Relaxed point defects in Tm5Pd2Tl (I4/mcm)

Each is one defect in a periodic cell, named by the atoms that it adds and removes. Nearby atoms may have rearranged, and its site needn't be the most stable one. Unless it was free, the lattice is the bulk crystal's, which may come from another functional.

One interstitial H atom (HPd4Tl2Tm10, net moment 0.2 μB), relaxed in r2SCAN with the lattice free:
17
Lattice="-7.6983 0 0 0 -7.6983 -0.0001 3.8492 3.8491 6.6326" pbc="T T T"
Pd -2.798 -6.675 0.079
Pd -6.647 -4.907 0.054
Tm -3.839 -3.866 0.067
Pd -1.03 -2.825 0.054
Pd -4.879 -1.058 0.08
Tm 0.01 -0.017 0.067
Tm -1.183 -5.059 1.906
Tm -6.495 -2.673 1.906
Tm -5.057 -6.497 1.953
Tm -2.62 -1.236 1.953
Tl -3.839 -3.866 3.383
H -3.839 -0.017 3.383
Tl 0.01 -0.017 3.383
Tm 2.641 -1.236 4.812
Tm -2.62 1.202 4.812
Tm -1.183 -2.673 4.859
Tm 1.204 2.639 4.859
